Relaxed structures from a DFT study of the reaction H2(g) + Cl* → H* + HCl(g) (exchange with a surface group; the two bonds swap partners) at a surface Si atom on Cl-covered Si(001)-2×1

They can include metastable forms and reference structures, such as a clean host or a free molecule. Learned potentials proposed many of the starting structures, and made any amorphous part.

A slab (Cl16H34Si112), relaxed in r2SCAN+rVV10 with the first 64 atoms held:
162
Lattice="15.3748 0 0 0 15.3748 0 0 0 25" pbc="T T F"
H 1.922 0.789 6
H 5.766 0.789 6
H 9.609 0.789 6
H 13.453 0.789 6
H 1.922 3.055 6
H 5.766 3.055 6
H 9.609 3.055 6
H 13.453 3.055 6
H 1.922 4.633 6
H 5.766 4.633 6
H 9.609 4.633 6
H 13.453 4.633 6
H 1.922 6.899 6
H 5.766 6.899 6
H 9.609 6.899 6
H 13.453 6.899 6
H 1.922 8.476 6
H 5.766 8.476 6
H 9.609 8.476 6
H 13.453 8.476 6
H 1.922 10.742 6
H 5.766 10.742 6
H 9.609 10.742 6
H 13.453 10.742 6
H 1.922 12.32 6
H 5.766 12.32 6
H 9.609 12.32 6
H 13.453 12.32 6
H 1.922 14.586 6
H 5.766 14.586 6
H 9.609 14.586 6
H 13.453 14.586 6
Si 1.922 1.922 6.968
Si 5.766 1.922 6.968
Si 9.609 1.922 6.968
Si 13.453 1.922 6.968
Si 1.922 5.766 6.968
Si 5.766 5.766 6.968
Si 9.609 5.766 6.968
Si 13.453 5.766 6.968
Si 1.922 9.609 6.968
Si 5.766 9.609 6.968
Si 9.609 9.609 6.968
Si 13.453 9.609 6.968
Si 1.922 13.453 6.968
Si 5.766 13.453 6.968
Si 9.609 13.453 6.968
Si 13.453 13.453 6.968
Si 0 1.922 8.327
Si 3.844 1.922 8.327
Si 7.687 1.922 8.327
Si 11.531 1.922 8.327
Si 0 5.766 8.327
Si 3.844 5.766 8.327
Si 7.687 5.766 8.327
Si 11.531 5.766 8.327
Si 0 9.609 8.327
Si 3.844 9.609 8.327
Si 7.687 9.609 8.327
Si 11.531 9.609 8.327
Si 0 13.453 8.327
Si 3.844 13.453 8.327
Si 7.687 13.453 8.327
Si 11.531 13.453 8.327
Si 3.874 0 9.684
Si 7.657 0 9.684
Si 11.562 0 9.684
Si 15.344 0 9.684
Si 3.874 3.844 9.684
Si 7.657 3.844 9.684
Si 11.562 3.844 9.684
Si 15.344 3.844 9.684
Si 3.874 7.687 9.684
Si 7.657 7.687 9.684
Si 11.562 7.687 9.684
Si 15.344 7.687 9.684
Si 3.874 11.531 9.684
Si 7.657 11.531 9.684
Si 11.562 11.531 9.684
Si 15.344 11.531 9.684
Si 1.922 0 10.964
Si 9.609 0 10.964
Si 1.922 3.843 10.964
Si 9.609 3.844 10.964
Si 1.922 7.687 10.964
Si 9.609 7.687 10.964
Si 1.922 11.531 10.964
Si 9.609 11.531 10.964
Si 5.765 0 11.119
Si 13.453 0 11.119
Si 5.765 3.844 11.119
Si 13.453 3.844 11.119
Si 5.766 7.687 11.119
Si 13.453 7.687 11.119
Si 5.765 11.531 11.119
Si 13.453 11.531 11.119
Si 1.922 1.922 12.287
Si 9.609 1.922 12.286
Si 1.922 5.765 12.286
Si 9.609 5.766 12.286
Si 1.922 9.609 12.286
Si 9.609 9.609 12.286
Si 1.922 13.453 12.286
Si 9.609 13.453 12.286
Si 5.765 1.922 12.516
Si 13.453 1.922 12.516
Si 5.765 5.765 12.516
Si 13.453 5.766 12.516
Si 5.766 9.609 12.516
Si 13.453 9.609 12.516
Si 5.765 13.453 12.516
Si 13.453 13.453 12.516
Si 0.093 1.922 13.767
Si 3.751 1.922 13.768
Si 7.78 1.922 13.767
Si 11.438 1.922 13.767
Si 0.093 5.765 13.767
Si 3.75 5.765 13.767
Si 7.78 5.765 13.767
Si 11.438 5.766 13.768
Si 0.093 9.609 13.767
Si 3.751 9.609 13.767
Si 7.78 9.609 13.767
Si 11.438 9.609 13.767
Si 0.093 13.453 13.767
Si 3.751 13.453 13.767
Si 7.78 13.453 13.767
Si 11.438 13.453 13.767
Si 0.712 0 14.981
Si 3.131 0 14.981
Si 8.4 0 14.981
Si 10.819 0 14.981
Si 0.712 3.844 14.981
Si 3.131 3.844 14.981
Si 8.4 3.844 14.98
Si 10.819 3.844 14.981
Si 0.712 7.687 14.98
Si 3.131 7.687 14.981
Si 8.399 7.687 14.98
Si 10.819 7.688 14.981
Si 0.712 11.531 14.981
Si 3.132 11.531 14.981
Si 8.399 11.531 14.981
Si 10.819 11.531 14.981
Cl 0.008 -0.001 16.915
Cl 3.835 0 16.915
Cl 7.696 0 16.915
Cl 11.522 0 16.915
Cl 0.008 3.843 16.915
Cl 3.834 3.844 16.916
Cl 7.696 3.843 16.915
Cl 11.523 3.843 16.915
Cl 0.008 7.687 16.915
Cl 3.836 7.688 16.915
Cl 7.693 7.689 16.915
Cl 11.521 7.689 16.916
Cl 0.01 11.53 16.916
Cl 3.835 11.531 16.916
Cl 7.695 11.53 16.915
Cl 11.522 11.531 16.915
H 9.246 5.816 19.216
H 9.924 5.732 19.505

A slab (Cl15H33Si112), relaxed in r2SCAN+rVV10 with the first 64 atoms held:
160
Lattice="15.3748 0 0 0 15.3748 0 0 0 25" pbc="T T F"
H 1.922 0.789 6
H 5.766 0.789 6
H 9.609 0.789 6
H 13.453 0.789 6
H 1.922 3.055 6
H 5.766 3.055 6
H 9.609 3.055 6
H 13.453 3.055 6
H 1.922 4.633 6
H 5.766 4.633 6
H 9.609 4.633 6
H 13.453 4.633 6
H 1.922 6.899 6
H 5.766 6.899 6
H 9.609 6.899 6
H 13.453 6.899 6
H 1.922 8.476 6
H 5.766 8.476 6
H 9.609 8.476 6
H 13.453 8.476 6
H 1.922 10.742 6
H 5.766 10.742 6
H 9.609 10.742 6
H 13.453 10.742 6
H 1.922 12.32 6
H 5.766 12.32 6
H 9.609 12.32 6
H 13.453 12.32 6
H 1.922 14.586 6
H 5.766 14.586 6
H 9.609 14.586 6
H 13.453 14.586 6
Si 1.922 1.922 6.968
Si 5.766 1.922 6.968
Si 9.609 1.922 6.968
Si 13.453 1.922 6.968
Si 1.922 5.766 6.968
Si 5.766 5.766 6.968
Si 9.609 5.766 6.968
Si 13.453 5.766 6.968
Si 1.922 9.609 6.968
Si 5.766 9.609 6.968
Si 9.609 9.609 6.968
Si 13.453 9.609 6.968
Si 1.922 13.453 6.968
Si 5.766 13.453 6.968
Si 9.609 13.453 6.968
Si 13.453 13.453 6.968
Si 0 1.922 8.327
Si 3.844 1.922 8.327
Si 7.687 1.922 8.327
Si 11.531 1.922 8.327
Si 0 5.766 8.327
Si 3.844 5.766 8.327
Si 7.687 5.766 8.327
Si 11.531 5.766 8.327
Si 0 9.609 8.327
Si 3.844 9.609 8.327
Si 7.687 9.609 8.327
Si 11.531 9.609 8.327
Si 0 13.453 8.327
Si 3.844 13.453 8.327
Si 7.687 13.453 8.327
Si 11.531 13.453 8.327
Si 3.874 0 9.684
Si 7.656 0 9.684
Si 11.56 0 9.685
Si 15.343 0 9.684
Si 3.875 3.844 9.685
Si 7.658 3.843 9.683
Si 11.563 3.843 9.684
Si 15.343 3.844 9.684
Si 3.874 7.687 9.684
Si 7.657 7.687 9.683
Si 11.563 7.687 9.683
Si 15.344 7.687 9.684
Si 3.875 11.531 9.685
Si 7.658 11.532 9.683
Si 11.562 11.531 9.684
Si 15.343 11.531 9.685
Si 1.921 0 10.963
Si 9.607 0 10.967
Si 1.921 3.844 10.963
Si 9.61 3.842 10.963
Si 1.922 7.687 10.963
Si 9.611 7.687 10.962
Si 1.921 11.531 10.964
Si 9.61 11.532 10.963
Si 5.766 0 11.12
Si 13.452 0 11.119
Si 5.768 3.844 11.119
Si 13.452 3.846 11.122
Si 5.766 7.687 11.117
Si 13.453 7.687 11.119
Si 5.768 11.531 11.119
Si 13.452 11.529 11.122
Si 1.921 1.922 12.285
Si 9.606 1.923 12.29
Si 1.92 5.766 12.285
Si 9.608 5.764 12.281
Si 1.92 9.609 12.285
Si 9.607 9.611 12.281
Si 1.921 13.453 12.286
Si 9.606 13.452 12.289
Si 5.766 1.922 12.517
Si 13.452 1.922 12.516
Si 5.771 5.766 12.515
Si 13.451 5.769 12.52
Si 5.771 9.609 12.515
Si 13.451 9.606 12.52
Si 5.766 13.453 12.517
Si 13.452 13.453 12.516
Si 0.092 1.922 13.767
Si 3.75 1.922 13.766
Si 7.778 1.924 13.774
Si 11.437 1.922 13.768
Si 0.094 5.768 13.771
Si 3.754 5.763 13.761
Si 7.787 5.778 13.766
Si 11.431 5.769 13.767
Si 0.094 9.607 13.77
Si 3.753 9.612 13.76
Si 7.787 9.597 13.767
Si 11.431 9.606 13.767
Si 0.092 13.453 13.768
Si 3.75 13.453 13.766
Si 7.777 13.451 13.774
Si 11.437 13.453 13.768
Si 0.712 0 14.981
Si 3.131 0 14.98
Si 8.4 0 14.984
Si 10.819 0 14.982
Si 0.712 3.844 14.98
Si 3.131 3.844 14.978
Si 10.817 3.845 14.979
Si 8.398 3.853 14.976
Si 0.723 7.687 14.986
Si 3.144 7.687 14.971
Si 8.39 7.687 15.007
Si 10.802 7.687 14.987
Si 0.712 11.531 14.98
Si 3.131 11.53 14.978
Si 8.399 11.521 14.976
Si 10.818 11.53 14.978
H 7.873 7.686 16.403
Cl 0.009 0 16.916
Cl 3.836 0.001 16.915
Cl 7.701 0 16.921
Cl 11.525 0 16.916
Cl 0.01 3.842 16.916
Cl 3.834 3.844 16.914
Cl 11.519 3.846 16.915
Cl 7.698 3.899 16.915
Cl 0.034 7.687 16.926
Cl 3.891 7.688 16.893
Cl 11.555 7.688 16.907
Cl 0.011 11.531 16.916
Cl 3.833 11.531 16.914
Cl 7.699 11.476 16.915
Cl 11.521 11.53 16.914
